Relaxed structures from a DFT study of a free-standing (010) film of 10 cation layers cut from β (C2/m) Ga2O3; indexed on a 12.2 × 3.0 × 5.8 Å cell, with 3 × (O replaced by NH) on each face per 69 Å² cell

They can include metastable forms, forms that only their symmetry keeps from distorting, and reference structures, such as a clean host or a free molecule. Many lattices were held, and may come from another functional. Learned potentials proposed many of the starting structures, and made any amorphous part.

A film (40 Ga, 6 H, 6 N and 54 O atoms), relaxed in r2SCAN+rVV10:
106
Lattice="5.8131 0 0 2.8975 11.8942 0 0 0 29.7" pbc="T T F"
H 1.255 1.69 6.982
O 3.635 2.58 7.221
H 5.04 5.965 7.245
H 6.732 6.072 7.245
N 0.813 1.136 7.714
O 3.008 5.897 7.847
N 5.872 6.229 7.78
Ga 4.785 1.415 7.931
O 5.831 9.947 8.017
O 2.876 10.01 7.995
Ga 4.286 11.095 8.141
Ga 3.116 4.077 8.208
Ga 5.703 8.118 8.307
O 4.387 0.262 9.33
N 1.661 3.76 9.389
Ga 5.984 4.925 9.395
Ga 2.912 6.959 9.359
Ga 7.448 10.136 9.353
O 7.199 8.076 9.485
O 4.423 3.943 9.569
O 4.449 7.941 9.641
Ga 1.387 1.859 9.66
O 4.625 11.886 9.778
Ga 4.352 1.043 11.028
Ga 2.984 4.049 11.025
O 5.91 5.936 10.965
O 2.875 5.99 10.962
O 2.695 10.061 11.011
O 5.959 1.925 11.101
O 2.807 2.06 11.112
Ga 5.75 7.849 11.121
O 5.967 9.809 11.071
Ga 4.378 10.757 11.178
O 4.188 4.021 12.549
Ga 5.81 4.873 12.482
Ga 2.908 6.991 12.515
O 4.287 0.039 12.569
Ga 1.37 1.874 12.613
O 1.579 3.884 12.559
O 4.496 7.92 12.578
O 7.144 8 12.567
Ga 7.345 10.009 12.555
O 4.388 11.839 12.669
O 5.848 5.906 14.019
Ga 4.348 1.07 14.099
O 5.949 1.971 14.106
O 2.76 2.059 14.098
Ga 2.983 4.061 14.079
O 2.848 5.992 14.069
Ga 5.717 7.835 14.094
O 5.942 9.824 14.104
O 2.731 9.927 14.099
Ga 4.347 10.795 14.177
Ga 5.805 4.848 15.523
O 4.305 0.044 15.631
Ga 1.362 1.888 15.606
O 1.587 3.877 15.595
O 4.188 3.98 15.601
Ga 2.89 7.017 15.601
O 4.491 7.918 15.594
O 7.116 8.006 15.602
Ga 7.338 10.009 15.62
O 4.39 11.853 15.681
O 5.846 5.891 17.031
O 5.954 1.973 17.122
O 2.788 2.053 17.133
Ga 2.99 4.062 17.144
O 2.829 5.986 17.131
Ga 5.725 7.821 17.087
O 5.934 9.831 17.141
Ga 4.365 1.044 17.185
O 2.73 9.968 17.151
Ga 4.352 10.82 17.218
Ga 5.835 4.809 18.522
Ga 1.394 1.902 18.579
O 1.611 3.862 18.629
O 4.501 7.872 18.599
O 7.161 8.007 18.588
O 4.332 0.043 18.737
O 4.152 4.114 18.689
Ga 2.894 6.99 18.672
Ga 7.339 9.996 18.675
O 4.452 11.883 18.734
O 6.082 5.938 19.922
Ga 5.742 7.806 20.04
O 5.906 1.994 20.059
O 2.964 9.89 20.131
O 2.843 2.128 20.215
Ga 4.369 1.012 20.341
Ga 3.092 4.189 20.346
N 6.016 9.707 20.311
Ga 4.525 10.872 20.305
O 2.928 6.21 20.37
Ga 1.346 2.17 21.393
Ga 7.471 10.024 21.492
Ga 5.742 5.147 21.559
O 1.475 4 21.683
O 4.332 4.062 21.705
Ga 3.327 7.363 21.769
N 1.516 0.281 21.92
O 7.362 11.844 21.853
N 5.168 7.083 21.985
H 0.684 0.018 22.455
H 2.376 0.125 22.455
O 2.177 8.528 22.479
H 5.61 7.636 22.718

A film (40 Ga, 6 H, 6 N and 54 O atoms), relaxed in r2SCAN+rVV10:
106
Lattice="5.8131 0 0 2.8975 11.8942 0 0 0 30.7" pbc="T T F"
H 7.422 10.191 7.021
H 1.956 5.822 7.301
H 3.648 5.928 7.307
O 5.047 9.305 7.254
N 2.814 5.663 7.838
N 7.866 10.747 7.751
O 5.676 5.99 7.883
O 5.79 1.88 8.02
Ga 3.894 10.466 7.966
O 2.844 1.944 8.059
Ga 4.387 0.789 8.174
Ga 5.568 7.809 8.241
Ga 2.981 3.774 8.359
Ga 1.225 1.756 9.37
Ga 5.774 4.928 9.395
N 7.022 8.126 9.428
O 4.295 11.627 9.358
O 1.479 3.807 9.521
Ga 2.701 6.962 9.46
O 4.263 7.945 9.604
O 4.236 3.951 9.692
Ga 7.297 10.028 9.698
O 4.053 0.002 9.813
O 6.001 1.825 11.035
O 5.816 5.896 10.997
O 2.78 5.956 11.034
O 2.737 2.092 11.12
Ga 5.701 7.837 11.051
O 2.73 9.97 11.134
Ga 4.338 10.852 11.059
Ga 4.317 1.133 11.208
Ga 2.952 4.045 11.183
O 5.88 9.828 11.15
Ga 1.357 1.89 12.577
O 1.553 3.894 12.611
O 4.194 3.983 12.647
Ga 5.789 4.894 12.551
Ga 2.88 7.006 12.568
O 4.499 7.862 12.574
O 7.114 8.002 12.594
Ga 7.324 10.017 12.649
O 4.412 11.859 12.599
O 4.307 0.053 12.698
O 5.967 1.977 14.116
O 2.765 2.077 14.145
O 5.848 5.89 14.104
O 2.844 5.991 14.121
Ga 5.713 7.82 14.079
O 5.941 9.826 14.133
O 2.754 9.93 14.132
Ga 4.359 10.825 14.128
Ga 4.356 1.101 14.199
Ga 2.982 4.068 14.18
Ga 1.374 1.898 15.619
Ga 5.808 4.857 15.637
O 4.497 7.904 15.589
O 7.123 8.002 15.613
Ga 7.361 10.007 15.643
O 4.313 0.042 15.696
O 1.588 3.889 15.656
O 4.188 3.999 15.702
Ga 2.894 7.013 15.663
O 4.417 11.858 15.658
Ga 5.731 7.82 17.049
O 5.977 1.951 17.138
O 2.778 9.942 17.132
Ga 4.375 1.056 17.234
O 2.812 2.084 17.185
Ga 2.977 4.092 17.246
O 5.856 5.904 17.153
O 2.836 6.005 17.209
O 5.963 9.814 17.165
Ga 4.385 10.829 17.202
Ga 1.418 1.912 18.593
O 4.483 7.883 18.557
O 7.189 7.977 18.603
O 4.35 0.005 18.74
O 1.568 3.896 18.666
Ga 5.844 4.912 18.725
Ga 7.409 9.983 18.655
O 4.5 11.864 18.732
O 4.147 4.215 18.816
Ga 2.923 6.948 18.802
Ga 5.744 7.854 19.907
O 5.974 1.937 20.076
O 2.934 9.94 20.061
O 2.934 2.08 20.169
O 5.933 6.033 20.235
Ga 4.432 0.971 20.338
Ga 4.534 10.816 20.296
N 6.016 9.641 20.407
Ga 3.225 4.156 20.515
O 2.945 6.228 20.541
Ga 1.47 2.015 21.37
Ga 7.529 10.046 21.515
O 1.656 3.806 21.652
O 4.487 3.989 21.828
N 1.593 0.166 21.924
Ga 5.974 4.958 21.884
O 7.383 11.849 21.861
Ga 2.228 7.086 22.053
H 2.478 0.002 22.418
O 2.514 8.779 22.549
H 3.685 11.81 22.502
N 6.781 6.189 23
H 6.301 6.764 23.679

A film (40 Ga, 6 H, 6 N and 54 O atoms), relaxed in r2SCAN+rVV10:
106
Lattice="5.8131 0 0 2.8975 11.8942 0 0 0 29.8" pbc="T T F"
H 7.429 10.19 7.021
H 1.957 5.821 7.293
H 3.649 5.924 7.3
O 5.052 9.303 7.254
N 2.814 5.659 7.831
N 7.872 10.744 7.752
O 5.677 5.991 7.87
O 5.805 1.873 8.027
Ga 3.899 10.462 7.969
O 2.853 1.936 8.055
Ga 4.398 0.785 8.175
Ga 5.57 7.808 8.242
Ga 2.981 3.767 8.347
Ga 1.237 1.744 9.38
Ga 5.775 4.924 9.377
N 7.024 8.123 9.428
O 4.296 11.616 9.369
O 1.484 3.806 9.52
Ga 2.702 6.96 9.453
O 4.264 7.944 9.604
O 4.237 3.946 9.678
Ga 7.3 10.023 9.704
O 6.956 11.89 9.812
O 5.997 1.818 11.04
O 5.815 5.896 10.976
O 2.78 5.951 11.026
O 2.73 2.076 11.107
Ga 5.702 7.836 11.057
O 2.727 9.957 11.144
Ga 4.336 10.835 11.069
Ga 4.315 1.121 11.211
Ga 2.944 4.037 11.163
O 5.883 9.821 11.154
Ga 5.786 4.885 12.516
Ga 1.354 1.871 12.577
O 1.549 3.882 12.6
O 4.193 3.969 12.621
Ga 2.881 7.004 12.557
O 4.499 7.865 12.58
O 7.114 7.997 12.6
O 4.407 11.84 12.61
O 4.306 0.039 12.699
Ga 7.325 10.004 12.665
O 5.968 1.958 14.118
O 2.763 2.054 14.129
Ga 2.978 4.051 14.147
O 5.85 5.895 14.058
O 2.849 5.981 14.105
Ga 5.709 7.824 14.1
O 5.94 9.818 14.145
Ga 4.353 10.808 14.144
Ga 4.357 1.081 14.203
O 2.748 9.915 14.159
Ga 1.381 1.871 15.615
O 1.594 3.87 15.632
O 4.202 3.968 15.647
Ga 5.814 4.844 15.561
Ga 2.897 7.013 15.637
O 4.503 7.905 15.623
O 7.124 8.001 15.641
O 4.316 0.025 15.704
Ga 7.357 9.991 15.682
O 4.403 11.835 15.679
O 5.972 1.957 17.134
O 5.862 5.89 17.066
Ga 5.733 7.816 17.12
Ga 4.383 1.039 17.236
O 2.808 2.042 17.153
Ga 3.002 4.056 17.186
O 2.844 5.982 17.168
O 5.951 9.818 17.19
O 2.751 9.956 17.206
Ga 4.371 10.819 17.239
Ga 1.414 1.891 18.587
O 1.626 3.851 18.638
Ga 5.854 4.801 18.55
O 4.521 7.853 18.649
O 4.174 4.102 18.719
Ga 2.912 6.972 18.717
O 7.184 8 18.652
Ga 7.361 9.986 18.731
O 4.354 0.032 18.786
O 4.479 11.877 18.757
O 6.109 5.915 19.96
O 5.937 2.017 20.066
Ga 5.76 7.792 20.088
O 2.884 2.136 20.195
O 2.985 9.934 20.191
Ga 4.404 1.058 20.325
Ga 3.116 4.157 20.384
O 2.955 6.162 20.404
N 6.029 9.708 20.377
Ga 4.552 10.934 20.399
Ga 1.409 2.062 21.406
Ga 7.51 9.913 21.539
Ga 5.796 5.078 21.581
O 1.513 3.917 21.704
O 4.362 4.026 21.743
O 1.556 0.278 21.848
Ga 3.375 7.262 21.832
N 5.214 7.022 22.037
N 7.381 11.85 21.983
H 3.621 0.145 22.503
H 5.315 0.239 22.507
O 2.202 8.421 22.512
H 5.644 7.572 22.779

A film (40 Ga, 6 H, 6 N and 54 O atoms), relaxed in r2SCAN+rVV10:
106
Lattice="5.8131 0 0 2.8975 11.8942 0 0 0 29.6" pbc="T T F"
H 2.281 1.986 7.011
H 6.415 9.854 7
H 2.014 6.086 7.283
N 2.922 5.94 7.73
N 2.846 2.268 7.808
N 5.837 9.579 7.787
O 6.073 1.907 7.869
O 5.873 5.98 7.885
O 2.608 9.965 7.872
Ga 4.437 1.408 8.175
Ga 2.96 4.15 8.183
Ga 5.73 7.728 8.241
Ga 4.252 10.448 8.167
Ga 2.883 6.928 9.336
O 4.266 0.079 9.438
Ga 1.392 1.859 9.381
Ga 5.828 4.937 9.382
Ga 7.316 10.011 9.401
O 4.434 11.784 9.422
O 4.276 3.923 9.533
O 1.557 3.883 9.556
O 4.416 7.98 9.574
O 7.147 7.994 9.568
Ga 4.364 1.037 11.031
O 5.999 1.873 10.958
O 2.78 2.039 10.98
O 5.833 5.92 10.977
O 2.881 5.966 10.958
O 5.932 9.846 10.989
O 2.71 10.005 10.971
Ga 4.344 10.841 11.023
Ga 2.995 4.039 11.051
Ga 5.71 7.848 11.075
Ga 1.361 1.882 12.496
O 1.587 3.875 12.52
O 4.217 3.954 12.539
Ga 5.812 4.87 12.486
Ga 2.896 7.013 12.469
O 7.121 8.008 12.528
Ga 7.35 10.002 12.509
O 4.407 11.85 12.547
O 4.303 0.032 12.557
O 4.489 7.931 12.556
O 5.963 1.962 14.025
O 2.761 2.054 14.04
O 5.852 5.899 14.02
O 2.857 5.985 14.008
O 5.948 9.83 14.046
O 2.746 9.922 14.035
Ga 4.354 1.08 14.073
Ga 2.992 4.052 14.053
Ga 5.717 7.833 14.066
Ga 4.356 10.803 14.063
Ga 1.362 1.885 15.534
Ga 5.814 4.856 15.537
Ga 2.896 7.027 15.527
Ga 7.347 10 15.548
O 4.315 0.038 15.592
O 1.593 3.883 15.554
O 4.204 3.975 15.565
O 4.505 7.91 15.575
O 7.117 8.002 15.56
O 4.394 11.846 15.58
O 5.947 1.985 17.044
O 2.846 5.98 17.044
Ga 4.354 1.066 17.131
O 2.766 2.061 17.072
Ga 2.995 4.055 17.091
O 5.864 5.903 17.053
Ga 5.716 7.829 17.104
O 5.943 9.822 17.081
O 2.759 9.901 17.061
Ga 4.355 10.817 17.114
Ga 1.356 1.901 18.525
Ga 7.351 9.986 18.549
O 4.339 0.019 18.642
O 1.577 3.899 18.611
O 4.169 4.057 18.628
Ga 5.803 4.893 18.577
Ga 2.907 6.984 18.57
O 4.541 7.82 18.642
O 7.136 7.986 18.62
O 4.376 11.867 18.623
O 2.793 2.047 20.032
O 5.875 2.033 20.026
O 5.913 9.83 20.044
O 2.82 9.87 20.067
Ga 2.962 4.064 20.199
O 5.893 5.836 20.177
O 2.81 6.026 20.162
Ga 5.748 7.806 20.219
Ga 4.372 10.884 20.218
Ga 4.342 0.981 20.264
Ga 1.375 1.782 21.359
Ga 5.711 4.501 21.433
Ga 2.981 7.354 21.425
Ga 7.317 10.097 21.417
O 1.519 0.033 21.715
O 4.067 4.018 21.728
O 4.618 7.853 21.732
N 1.482 3.632 21.813
N 7.203 8.215 21.793
N 7.278 11.887 21.87
H 3.473 0.139 22.317
H 2.061 3.907 22.6
H 6.638 7.933 22.589

A film (40 Ga, 6 H, 6 N and 54 O atoms), relaxed in r2SCAN+rVV10:
106
Lattice="5.8131 0 0 2.8975 11.8942 0 0 0 29.6" pbc="T T F"
H 7.535 10.122 6.993
H 2.331 1.843 7.071
H 2.037 5.895 7.24
O 5.25 9.357 7.29
N 2.928 5.775 7.724
N 7.965 10.69 7.723
O 5.978 1.816 7.931
N 2.934 2.028 7.874
O 5.891 6.015 7.884
Ga 3.997 10.45 7.946
Ga 4.492 0.844 8.072
Ga 3.077 3.958 8.186
Ga 5.588 7.763 8.157
Ga 1.384 1.803 9.326
Ga 5.868 4.926 9.345
Ga 2.812 6.866 9.261
O 7.15 8.145 9.281
O 4.38 11.625 9.315
O 1.579 3.833 9.515
O 4.311 3.96 9.6
O 4.337 7.962 9.558
Ga 7.346 10.075 9.596
O 4.142 0.043 9.716
O 2.82 5.999 10.933
O 5.86 5.953 10.944
O 6.065 1.836 10.965
O 2.789 2.08 11.046
Ga 2.977 4.062 11.038
O 5.926 9.781 10.991
O 2.756 9.93 11.042
Ga 4.368 10.831 10.98
Ga 4.386 1.152 11.127
Ga 5.606 7.839 11.073
Ga 1.403 1.883 12.497
O 1.583 3.903 12.529
O 4.214 3.998 12.531
Ga 5.815 4.898 12.468
Ga 2.852 7.015 12.464
O 7.086 8.012 12.515
O 4.443 11.829 12.516
O 4.337 0.032 12.601
O 4.453 7.92 12.575
Ga 7.355 10.002 12.569
O 5.988 1.953 14.026
Ga 2.996 4.067 14.049
O 5.85 5.91 14.018
O 2.845 5.997 14.012
Ga 4.374 1.077 14.112
O 2.784 2.062 14.05
Ga 5.708 7.833 14.074
O 5.951 9.828 14.057
O 2.759 9.913 14.068
Ga 4.362 10.813 14.051
Ga 1.379 1.891 15.539
Ga 5.822 4.862 15.533
Ga 2.899 7.031 15.534
O 4.325 0.034 15.625
O 1.601 3.888 15.559
O 4.21 3.985 15.563
O 4.508 7.912 15.588
O 7.118 8.004 15.57
Ga 7.354 9.997 15.576
O 4.406 11.848 15.576
O 5.959 1.986 17.05
O 2.778 2.065 17.079
Ga 3.004 4.06 17.093
O 5.872 5.904 17.055
O 2.853 5.983 17.05
Ga 5.722 7.828 17.113
O 5.951 9.823 17.093
O 2.771 9.899 17.08
Ga 4.364 10.821 17.114
Ga 4.366 1.07 17.157
Ga 1.365 1.904 18.532
O 1.587 3.9 18.618
O 4.178 4.059 18.631
Ga 5.812 4.894 18.579
Ga 2.916 6.985 18.578
O 7.144 7.986 18.63
Ga 7.36 9.986 18.566
O 4.386 11.869 18.625
O 4.349 0.019 18.663
O 4.55 7.819 18.652
O 2.802 2.048 20.04
O 5.883 2.034 20.034
O 5.922 9.83 20.056
O 2.829 9.87 20.081
Ga 2.972 4.065 20.203
O 5.901 5.836 20.181
O 2.818 6.026 20.17
Ga 5.757 7.804 20.228
Ga 4.38 10.886 20.222
Ga 4.351 0.983 20.282
Ga 1.384 1.784 21.367
Ga 5.721 4.502 21.437
Ga 2.991 7.354 21.435
Ga 7.325 10.098 21.431
O 1.527 0.036 21.719
O 4.077 4.015 21.732
O 4.628 7.846 21.743
N 1.492 3.635 21.82
N 7.212 8.214 21.803
N 7.286 11.887 21.888
H 3.481 0.138 22.333
H 2.071 3.91 22.607
H 6.648 7.931 22.599

A film (40 Ga, 6 H, 6 N and 54 O atoms), relaxed in r2SCAN+rVV10:
106
Lattice="5.8131 0 0 2.8975 11.8942 0 0 0 29.6" pbc="T T F"
H 2.276 1.988 7.017
H 6.412 9.86 7.005
H 2.01 6.09 7.287
N 2.917 5.943 7.734
N 2.841 2.27 7.813
N 5.834 9.584 7.793
O 6.069 1.908 7.874
O 5.869 5.984 7.888
O 2.605 9.968 7.878
Ga 4.433 1.41 8.18
Ga 2.954 4.153 8.187
Ga 5.728 7.733 8.245
Ga 4.249 10.451 8.175
Ga 2.88 6.931 9.341
O 4.262 0.082 9.444
Ga 1.388 1.862 9.387
Ga 5.824 4.941 9.385
Ga 7.313 10.015 9.406
O 4.43 11.787 9.429
O 4.272 3.927 9.537
O 1.552 3.886 9.56
O 4.413 7.983 9.577
O 7.144 7.997 9.573
Ga 4.36 1.042 11.036
O 5.995 1.877 10.964
O 2.776 2.042 10.985
O 5.829 5.924 10.981
O 2.876 5.969 10.962
O 5.928 9.85 10.994
O 2.707 10.008 10.977
Ga 4.34 10.844 11.03
Ga 2.992 4.042 11.055
Ga 5.707 7.852 11.079
Ga 1.357 1.886 12.502
O 1.583 3.879 12.524
O 4.212 3.957 12.544
Ga 5.808 4.873 12.489
Ga 2.891 7.016 12.473
O 7.117 8.013 12.533
Ga 7.346 10.007 12.513
O 4.299 0.037 12.562
O 4.484 7.936 12.559
O 4.402 11.855 12.553
O 5.959 1.967 14.031
O 2.757 2.058 14.045
O 5.846 5.905 14.022
O 2.851 5.989 14.012
O 2.741 9.928 14.041
Ga 4.35 1.084 14.079
Ga 2.987 4.056 14.056
Ga 5.712 7.838 14.069
O 5.943 9.836 14.051
Ga 4.35 10.81 14.071
Ga 1.357 1.891 15.541
Ga 5.809 4.861 15.537
Ga 2.888 7.033 15.53
O 4.31 0.043 15.598
O 1.588 3.887 15.558
O 4.199 3.979 15.567
O 4.497 7.916 15.577
O 7.109 8.008 15.563
Ga 7.34 10.004 15.551
O 4.386 11.851 15.589
O 2.839 5.987 17.046
Ga 4.35 1.069 17.139
O 5.942 1.991 17.054
O 2.762 2.064 17.074
Ga 2.993 4.062 17.095
O 5.86 5.91 17.05
Ga 5.705 7.834 17.106
O 5.931 9.83 17.087
O 2.748 9.902 17.066
Ga 4.341 10.822 17.123
Ga 1.358 1.91 18.531
O 1.586 3.908 18.612
O 4.175 4.067 18.625
Ga 5.809 4.903 18.574
Ga 2.89 6.994 18.572
O 4.528 7.824 18.642
O 7.111 7.987 18.623
Ga 7.333 9.988 18.552
O 4.348 11.87 18.634
O 4.339 0.024 18.653
O 2.83 2.039 20.009
O 5.871 9.861 20.05
O 5.915 2.072 20.059
O 2.776 9.813 20.071
Ga 2.986 4.081 20.201
O 5.891 5.831 20.183
O 2.807 6.043 20.169
Ga 5.719 7.8 20.224
Ga 4.297 10.874 20.224
Ga 4.392 0.998 20.269
Ga 1.488 1.777 21.36
Ga 5.751 4.45 21.403
Ga 2.945 7.408 21.405
Ga 7.22 10.106 21.415
O 1.393 0.027 21.717
O 4.105 3.99 21.715
O 4.583 7.885 21.726
N 1.541 3.632 21.809
N 7.15 8.223 21.795
N 4.312 0.002 21.87
H 5.206 0.157 22.341
H 2.11 3.93 22.595
H 6.594 7.923 22.59
